Relaxed structures from a DFT study of the reaction SiH4(g) + H* → SiH3* + H2(g) (exchange with a surface group; the molecule's Si atom gives one of its own H atoms to the leaving group, and takes the surface's) at a surface Si atom on H-covered Si(001)-2×1, strained by −1.5% in its plane

They can include metastable forms and reference structures, such as a clean host or a free molecule. Learned potentials proposed many of the starting structures, and made any amorphous part.

A slab (H52Si113), relaxed in r2SCAN+rVV10 with the first 64 atoms held:
165
Lattice="15.1441 0 0 0 15.1441 0 0 0 30" pbc="T T F"
H 1.893 0.771 6
H 5.679 0.771 6
H 9.465 0.771 6
H 13.251 0.771 6
H 1.893 3.015 6
H 5.679 3.015 6
H 9.465 3.015 6
H 13.251 3.015 6
H 1.893 4.557 6
H 5.679 4.557 6
H 9.465 4.557 6
H 13.251 4.557 6
H 1.893 6.801 6
H 5.679 6.801 6
H 9.465 6.801 6
H 13.251 6.801 6
H 1.893 8.343 6
H 5.679 8.343 6
H 9.465 8.343 6
H 13.251 8.343 6
H 1.893 10.587 6
H 5.679 10.587 6
H 9.465 10.587 6
H 13.251 10.587 6
H 1.893 12.129 6
H 5.679 12.129 6
H 9.465 12.129 6
H 13.251 12.129 6
H 1.893 14.373 6
H 5.679 14.373 6
H 9.465 14.373 6
H 13.251 14.373 6
Si 1.893 1.893 6.98
Si 5.679 1.893 6.98
Si 9.465 1.893 6.98
Si 13.251 1.893 6.98
Si 1.893 5.679 6.98
Si 5.679 5.679 6.98
Si 9.465 5.679 6.98
Si 13.251 5.679 6.98
Si 1.893 9.465 6.98
Si 5.679 9.465 6.98
Si 9.465 9.465 6.98
Si 13.251 9.465 6.98
Si 1.893 13.251 6.98
Si 5.679 13.251 6.98
Si 9.465 13.251 6.98
Si 13.251 13.251 6.98
Si 0 1.893 8.354
Si 3.786 1.893 8.354
Si 7.572 1.893 8.354
Si 11.358 1.893 8.354
Si 0 5.679 8.354
Si 3.786 5.679 8.354
Si 7.572 5.679 8.354
Si 11.358 5.679 8.354
Si 0 9.465 8.354
Si 3.786 9.465 8.354
Si 7.572 9.465 8.354
Si 11.358 9.465 8.354
Si 0 13.251 8.354
Si 3.786 13.251 8.354
Si 7.572 13.251 8.354
Si 11.358 13.251 8.354
Si 3.819 0 9.726
Si 7.539 0 9.726
Si 11.391 0 9.725
Si 15.112 0 9.725
Si 3.82 3.787 9.727
Si 7.538 3.787 9.727
Si 11.389 3.786 9.726
Si 15.113 3.786 9.725
Si 3.819 7.571 9.727
Si 7.539 7.572 9.727
Si 11.389 7.572 9.726
Si 15.113 7.572 9.726
Si 3.819 11.358 9.726
Si 7.539 11.358 9.726
Si 11.39 11.359 9.724
Si 15.113 11.359 9.724
Si 1.893 0 11.019
Si 9.466 -0.001 11.018
Si 1.894 3.787 11.021
Si 9.464 3.788 11.021
Si 1.894 7.571 11.021
Si 9.464 7.57 11.021
Si 1.893 11.359 11.019
Si 9.466 11.359 11.018
Si 5.679 0 11.178
Si 13.251 -0.001 11.175
Si 5.679 3.789 11.182
Si 13.251 3.785 11.174
Si 5.679 7.57 11.182
Si 13.251 7.572 11.175
Si 5.679 11.357 11.179
Si 13.251 11.361 11.173
Si 1.893 1.893 12.353
Si 9.466 1.892 12.352
Si 1.896 5.679 12.359
Si 9.46 5.679 12.36
Si 1.892 9.466 12.353
Si 9.466 9.466 12.352
Si 1.893 13.251 12.355
Si 9.465 13.251 12.354
Si 5.679 1.893 12.591
Si 13.251 1.892 12.586
Si 5.679 5.68 12.602
Si 13.251 5.677 12.584
Si 5.678 9.464 12.593
Si 13.251 9.468 12.583
Si 5.679 13.251 12.591
Si 13.251 13.251 12.588
Si 0.098 1.892 13.85
Si 7.673 1.892 13.85
Si 11.261 1.891 13.85
Si 0.095 5.677 13.849
Si 11.262 5.677 13.849
Si 0.095 9.468 13.847
Si 11.262 9.469 13.847
Si 3.685 1.893 13.852
Si 3.685 5.679 13.867
Si 7.671 5.679 13.87
Si 3.684 9.465 13.855
Si 7.674 9.467 13.851
Si 0.099 13.251 13.852
Si 3.686 13.251 13.854
Si 7.672 13.251 13.854
Si 11.259 13.252 13.852
Si 0.691 0 15.094
Si 3.093 0 15.095
Si 8.265 0 15.095
Si 10.667 0.001 15.094
Si 0.685 3.785 15.093
Si 3.085 3.781 15.099
Si 8.272 3.778 15.098
Si 10.673 3.784 15.092
Si 0.676 7.573 15.088
Si 3.074 7.576 15.095
Si 8.283 7.58 15.093
Si 10.681 7.574 15.088
Si 0.69 11.358 15.094
Si 3.091 11.358 15.096
Si 8.266 11.359 15.095
Si 10.667 11.358 15.093
H 0.132 0 16.478
H 3.65 0.003 16.48
H 7.708 0.002 16.479
H 11.225 0.001 16.478
H 0.125 3.783 16.477
H 3.632 3.766 16.487
H 7.726 3.754 16.486
H 11.231 3.784 16.477
H 5.701 5.767 16.547
H 0.119 7.574 16.473
H 3.602 7.594 16.49
H 7.754 7.609 16.488
H 11.236 7.577 16.474
H 0.13 11.356 16.478
H 3.647 11.358 16.481
H 7.709 11.356 16.48
H 11.227 11.357 16.477
Si 5.788 6.047 18.001
H 5.631 7.501 18.237
H 7.108 5.605 18.507
H 4.71 5.311 18.704

A slab (H52Si113), relaxed in r2SCAN+rVV10 with the first 64 atoms held:
165
Lattice="15.1441 0 0 0 15.1441 0 0 0 30" pbc="T T F"
H 1.893 0.771 6
H 5.679 0.771 6
H 9.465 0.771 6
H 13.251 0.771 6
H 1.893 3.015 6
H 5.679 3.015 6
H 9.465 3.015 6
H 13.251 3.015 6
H 1.893 4.557 6
H 5.679 4.557 6
H 9.465 4.557 6
H 13.251 4.557 6
H 1.893 6.801 6
H 5.679 6.801 6
H 9.465 6.801 6
H 13.251 6.801 6
H 1.893 8.343 6
H 5.679 8.343 6
H 9.465 8.343 6
H 13.251 8.343 6
H 1.893 10.587 6
H 5.679 10.587 6
H 9.465 10.587 6
H 13.251 10.587 6
H 1.893 12.129 6
H 5.679 12.129 6
H 9.465 12.129 6
H 13.251 12.129 6
H 1.893 14.373 6
H 5.679 14.373 6
H 9.465 14.373 6
H 13.251 14.373 6
Si 1.893 1.893 6.98
Si 5.679 1.893 6.98
Si 9.465 1.893 6.98
Si 13.251 1.893 6.98
Si 1.893 5.679 6.98
Si 5.679 5.679 6.98
Si 9.465 5.679 6.98
Si 13.251 5.679 6.98
Si 1.893 9.465 6.98
Si 5.679 9.465 6.98
Si 9.465 9.465 6.98
Si 13.251 9.465 6.98
Si 1.893 13.251 6.98
Si 5.679 13.251 6.98
Si 9.465 13.251 6.98
Si 13.251 13.251 6.98
Si 0 1.893 8.354
Si 3.786 1.893 8.354
Si 7.572 1.893 8.354
Si 11.358 1.893 8.354
Si 0 5.679 8.354
Si 3.786 5.679 8.354
Si 7.572 5.679 8.354
Si 11.358 5.679 8.354
Si 0 9.465 8.354
Si 3.786 9.465 8.354
Si 7.572 9.465 8.354
Si 11.358 9.465 8.354
Si 0 13.251 8.354
Si 3.786 13.251 8.354
Si 7.572 13.251 8.354
Si 11.358 13.251 8.354
Si 3.818 0 9.725
Si 7.539 0 9.725
Si 11.392 0 9.725
Si 15.112 0 9.726
Si 3.818 3.786 9.725
Si 7.539 3.786 9.725
Si 11.391 3.786 9.725
Si 15.112 3.786 9.725
Si 3.818 7.572 9.726
Si 7.54 7.573 9.726
Si 11.39 7.573 9.727
Si 15.111 7.573 9.726
Si 3.818 11.358 9.726
Si 7.54 11.358 9.726
Si 11.39 11.357 9.726
Si 15.111 11.358 9.726
Si 1.893 0 11.02
Si 9.466 0.001 11.017
Si 1.893 3.786 11.02
Si 9.466 3.784 11.017
Si 1.893 7.572 11.02
Si 9.465 7.575 11.022
Si 1.893 11.358 11.02
Si 9.465 11.356 11.022
Si 5.679 0 11.176
Si 13.252 0 11.177
Si 5.679 3.785 11.176
Si 13.252 3.786 11.177
Si 5.679 7.573 11.178
Si 13.251 7.573 11.179
Si 5.679 11.357 11.178
Si 13.25 11.357 11.179
Si 9.466 5.677 12.349
Si 9.466 13.253 12.35
Si 1.893 1.893 12.354
Si 9.465 1.893 12.354
Si 1.893 5.679 12.355
Si 1.892 9.465 12.355
Si 9.463 9.465 12.363
Si 1.893 13.251 12.355
Si 5.679 1.893 12.589
Si 13.251 1.893 12.59
Si 5.678 5.678 12.588
Si 13.252 5.679 12.589
Si 5.68 9.465 12.594
Si 13.248 9.465 12.594
Si 5.678 13.251 12.588
Si 13.251 13.251 12.589
Si 7.672 5.676 13.845
Si 11.258 5.678 13.849
Si 7.672 13.253 13.846
Si 11.258 13.252 13.849
Si 0.099 1.893 13.853
Si 3.687 1.893 13.853
Si 7.671 1.893 13.853
Si 11.259 1.893 13.853
Si 0.099 5.679 13.853
Si 3.686 5.679 13.853
Si 0.099 9.465 13.854
Si 3.686 9.465 13.854
Si 7.669 9.466 13.865
Si 11.257 9.465 13.864
Si 0.099 13.251 13.853
Si 3.687 13.251 13.853
Si 0.692 0 15.095
Si 3.094 0 15.095
Si 8.264 -0.001 15.093
Si 10.665 0 15.093
Si 0.692 3.786 15.095
Si 3.093 3.786 15.095
Si 8.264 3.787 15.093
Si 10.666 3.787 15.093
Si 0.692 7.572 15.096
Si 3.094 7.572 15.095
Si 8.263 7.563 15.092
Si 10.666 7.565 15.099
Si 0.692 11.358 15.096
Si 3.094 11.358 15.095
Si 8.262 11.368 15.097
Si 10.665 11.364 15.099
H 0.135 0 16.479
H 3.651 0.001 16.48
H 0.134 3.785 16.48
H 3.65 3.786 16.48
H 7.706 3.791 16.478
H 11.223 3.789 16.478
H 7.691 7.535 16.471
H 11.228 7.55 16.481
H 0.134 7.571 16.481
H 3.651 7.573 16.48
H 0.134 11.358 16.48
H 3.651 11.359 16.48
H 7.694 11.394 16.476
H 11.229 11.378 16.48
H 7.706 15.139 16.477
H 11.222 15.142 16.478
H 9.505 9.498 17.584
H 7.306 9.387 18.587
Si 8.75 9.14 18.808
H 8.97 7.707 19.115
H 9.229 9.972 19.937

A slab (H50Si113), relaxed in r2SCAN+rVV10 with the first 64 atoms held:
163
Lattice="15.1441 0 0 0 15.1441 0 0 0 30" pbc="T T F"
H 1.893 0.771 6
H 5.679 0.771 6
H 9.465 0.771 6
H 13.251 0.771 6
H 1.893 3.015 6
H 5.679 3.015 6
H 9.465 3.015 6
H 13.251 3.015 6
H 1.893 4.557 6
H 5.679 4.557 6
H 9.465 4.557 6
H 13.251 4.557 6
H 1.893 6.801 6
H 5.679 6.801 6
H 9.465 6.801 6
H 13.251 6.801 6
H 1.893 8.343 6
H 5.679 8.343 6
H 9.465 8.343 6
H 13.251 8.343 6
H 1.893 10.587 6
H 5.679 10.587 6
H 9.465 10.587 6
H 13.251 10.587 6
H 1.893 12.129 6
H 5.679 12.129 6
H 9.465 12.129 6
H 13.251 12.129 6
H 1.893 14.373 6
H 5.679 14.373 6
H 9.465 14.373 6
H 13.251 14.373 6
Si 1.893 1.893 6.98
Si 5.679 1.893 6.98
Si 9.465 1.893 6.98
Si 13.251 1.893 6.98
Si 1.893 5.679 6.98
Si 5.679 5.679 6.98
Si 9.465 5.679 6.98
Si 13.251 5.679 6.98
Si 1.893 9.465 6.98
Si 5.679 9.465 6.98
Si 9.465 9.465 6.98
Si 13.251 9.465 6.98
Si 1.893 13.251 6.98
Si 5.679 13.251 6.98
Si 9.465 13.251 6.98
Si 13.251 13.251 6.98
Si 0 1.893 8.354
Si 3.786 1.893 8.354
Si 7.572 1.893 8.354
Si 11.358 1.893 8.354
Si 0 5.679 8.354
Si 3.786 5.679 8.354
Si 7.572 5.679 8.354
Si 11.358 5.679 8.354
Si 0 9.465 8.354
Si 3.786 9.465 8.354
Si 7.572 9.465 8.354
Si 11.358 9.465 8.354
Si 0 13.251 8.354
Si 3.786 13.251 8.354
Si 7.572 13.251 8.354
Si 11.358 13.251 8.354
Si 3.818 0 9.726
Si 7.54 0 9.726
Si 11.39 0 9.726
Si 15.111 0 9.726
Si 3.819 3.786 9.726
Si 7.539 3.786 9.726
Si 11.39 3.786 9.725
Si 15.112 3.786 9.725
Si 3.818 7.572 9.726
Si 7.539 7.572 9.726
Si 11.39 7.572 9.726
Si 15.112 7.572 9.726
Si 3.819 11.358 9.726
Si 7.539 11.358 9.726
Si 11.392 11.359 9.724
Si 15.113 11.358 9.726
Si 1.893 0 11.02
Si 9.465 0 11.02
Si 1.893 3.786 11.02
Si 9.464 3.786 11.019
Si 1.893 7.572 11.021
Si 9.465 7.572 11.02
Si 1.894 11.357 11.021
Si 9.467 11.361 11.016
Si 5.678 0 11.177
Si 13.251 0 11.178
Si 5.679 3.787 11.179
Si 13.251 3.785 11.176
Si 5.679 7.572 11.178
Si 13.251 7.572 11.177
Si 5.679 11.357 11.179
Si 13.252 11.359 11.176
Si 9.468 9.469 12.349
Si 1.893 1.893 12.355
Si 9.465 1.893 12.354
Si 1.892 5.679 12.355
Si 9.463 5.678 12.355
Si 1.895 9.465 12.357
Si 1.893 13.251 12.355
Si 9.465 13.251 12.354
Si 5.678 1.893 12.59
Si 13.25 1.893 12.59
Si 5.678 5.681 12.594
Si 13.25 5.677 12.587
Si 5.679 9.463 12.593
Si 13.251 9.467 12.588
Si 5.678 13.251 12.59
Si 13.25 13.251 12.591
Si 7.678 9.464 13.847
Si 0.099 1.893 13.853
Si 3.686 1.893 13.854
Si 7.671 1.893 13.851
Si 11.258 1.893 13.854
Si 0.097 5.677 13.851
Si 3.685 5.68 13.856
Si 7.671 5.681 13.857
Si 11.258 5.675 13.851
Si 0.098 9.466 13.851
Si 3.687 9.463 13.859
Si 11.259 9.468 13.851
Si 0.099 13.251 13.853
Si 3.686 13.251 13.854
Si 7.671 13.251 13.852
Si 11.258 13.25 13.855
Si 0.692 0 15.095
Si 3.093 0 15.095
Si 8.263 0 15.094
Si 10.665 0 15.095
Si 0.691 3.786 15.095
Si 3.093 3.786 15.096
Si 8.262 3.784 15.096
Si 10.664 3.785 15.097
Si 0.684 7.571 15.091
Si 3.083 7.571 15.098
Si 8.264 7.576 15.105
Si 10.666 7.571 15.085
Si 0.691 11.358 15.095
Si 3.093 11.359 15.097
Si 8.261 11.358 15.093
Si 10.663 11.358 15.097
H 0.134 -0.001 16.48
H 3.65 0 16.48
H 7.705 0 16.479
H 11.221 0.001 16.48
H 0.133 3.786 16.48
H 3.65 3.786 16.481
H 7.704 3.775 16.481
H 11.222 3.787 16.481
H 0.126 7.571 16.476
H 3.623 7.567 16.488
H 11.22 7.572 16.473
H 0.133 11.357 16.48
H 3.646 11.364 16.483
H 7.699 11.358 16.476
H 11.219 11.355 16.483
Si 7.464 7.66 17.298
H 6.009 7.964 17.313
H 7.692 6.365 17.991
H 8.182 8.727 18.041
